Relaxed structures: monolayer BiOCl on VSe2

The learned potential PET-MAD placed the sheet on the contact. DFT then relaxed the sheet and the contact's outer planes.

The sheet on a slab of the contact (Bi18Cl18O18Se56V28), relaxed in r2SCAN+rVV10:
138
Lattice="-11.5544 0 0 -3.8515 -11.5544 0 0 0 32.1118" pbc="T T F"
Se -10.454 -9.904 7.064
Se -4.677 -9.904 7.064
Se -13.205 -8.253 7.064
Se -7.428 -8.253 7.064
Se -10.179 -6.603 7.064
Se -4.402 -6.603 7.064
Se -12.93 -4.952 7.064
Se -7.153 -4.952 7.064
Se -9.904 -3.301 7.064
Se -4.127 -3.301 7.064
Se -6.878 -1.651 7.064
Se -1.1 -1.651 7.064
Se -9.629 0 7.064
Se -3.852 0 7.064
V -14.306 -9.904 8.633
V -8.528 -9.904 8.633
V -11.279 -8.253 8.633
V -5.502 -8.253 8.633
V -8.253 -6.603 8.633
V -2.476 -6.603 8.633
V -11.004 -4.952 8.633
V -5.227 -4.952 8.633
V -7.978 -3.301 8.633
V -2.201 -3.301 8.633
V -10.729 -1.651 8.633
V -4.952 -1.651 8.633
V -7.703 0 8.633
V -1.926 0 8.633
Se -12.38 -9.904 10.188
Se -6.603 -9.904 10.188
Se -9.354 -8.253 10.188
Se -3.576 -8.253 10.188
Se -12.105 -6.603 10.188
Se -6.327 -6.603 10.188
Se -9.079 -4.952 10.188
Se -3.301 -4.952 10.188
Se -11.829 -3.301 10.188
Se -6.052 -3.301 10.188
Se -8.803 -1.651 10.188
Se -3.026 -1.651 10.188
Se -5.777 0 10.188
Se 0 0 10.188
Se -7.676 -11.495 13.31
Se -13.507 -11.316 13.299
Se -10.453 -9.865 13.258
Se -4.762 -9.658 13.324
Se -13.225 -8.145 13.293
Se -10.177 -6.497 13.324
Se -4.431 -6.402 13.35
Se -12.969 -4.915 13.282
Se -7.212 -4.717 13.267
Se -4.13 -3.215 13.292
Se -10.023 -3.094 13.345
Se -6.892 -1.544 13.293
Se -7.492 -8.089 13.438
Se -1.118 -1.504 13.437
V -8.271 -6.168 14.84
V -8.187 -2.978 14.809
V -10.72 -1.166 14.841
V -11.507 -11.501 14.852
V -5.748 -11.233 14.887
V -8.611 -10.022 14.903
V -14.463 -9.586 14.859
V -11.266 -8.367 14.899
V -5.58 -7.792 14.858
V -2.398 -6.565 14.922
V -11.11 -4.932 14.882
V -5.369 -4.67 14.879
V -2.278 -3.449 14.943
V -4.826 -1.644 14.94
Se -9.359 -8.096 16.329
Se -11.875 -3.109 16.339
Se -12.419 -9.763 16.407
Se -6.694 -9.669 16.438
Se -12.083 -6.51 16.444
Se -6.137 -3.081 16.448
Se -2.998 -1.518 16.434
Se -9.664 -11.468 16.482
Se -3.887 -11.259 16.506
Se -3.639 -8.021 16.505
Se -6.418 -6.299 16.495
Se -3.362 -4.844 16.491
Se -9.176 -4.687 16.458
Se -8.861 -1.399 16.475
Cl -12.925 -10.552 19.776
Cl -9.042 -10.5 19.774
Cl -5.217 -10.524 19.776
Cl -12.942 -6.686 19.781
Cl -9.057 -6.666 19.754
Cl -5.186 -6.682 19.779
Cl -9.061 -2.839 19.768
Cl -5.175 -2.817 19.773
Cl -1.375 -2.826 19.77
Bi -10.982 -8.601 21.147
Bi -7.134 -8.608 21.142
Bi -3.285 -8.599 21.146
Bi -7.136 -4.757 21.144
Bi -3.281 -4.75 21.144
Bi -10.983 -4.748 21.144
Bi -10.986 -0.897 21.145
Bi -7.135 -0.901 21.146
Bi -3.279 -0.904 21.143
O -14.838 -10.534 22.414
O -10.985 -10.529 22.405
O -7.134 -10.525 22.413
O -12.909 -8.605 22.411
O -9.062 -8.6 22.408
O -5.208 -8.603 22.415
O -10.985 -6.677 22.406
O -7.135 -6.674 22.41
O -3.283 -6.68 22.417
O -12.91 -4.751 22.413
O -9.059 -4.752 22.405
O -5.208 -4.752 22.412
O -10.985 -2.828 22.409
O -7.133 -2.826 22.405
O -3.281 -2.824 22.415
O -9.057 -0.902 22.407
O -5.209 -0.899 22.41
O -1.357 -0.9 22.413
Bi -12.912 -10.527 23.675
Bi -9.058 -10.531 23.675
Bi -5.209 -10.529 23.678
Bi -12.911 -6.677 23.676
Bi -9.059 -6.678 23.676
Bi -5.208 -6.677 23.677
Bi -9.059 -2.825 23.675
Bi -5.207 -2.827 23.675
Bi -1.357 -2.827 23.677
Cl -10.985 -8.604 25.061
Cl -7.139 -8.6 25.064
Cl -3.279 -8.606 25.065
Cl -10.981 -4.752 25.062
Cl -3.282 -4.751 25.065
Cl -7.137 -4.749 25.062
Cl -10.98 -0.904 25.063
Cl -7.135 -0.901 25.061
Cl -3.286 -0.898 25.064
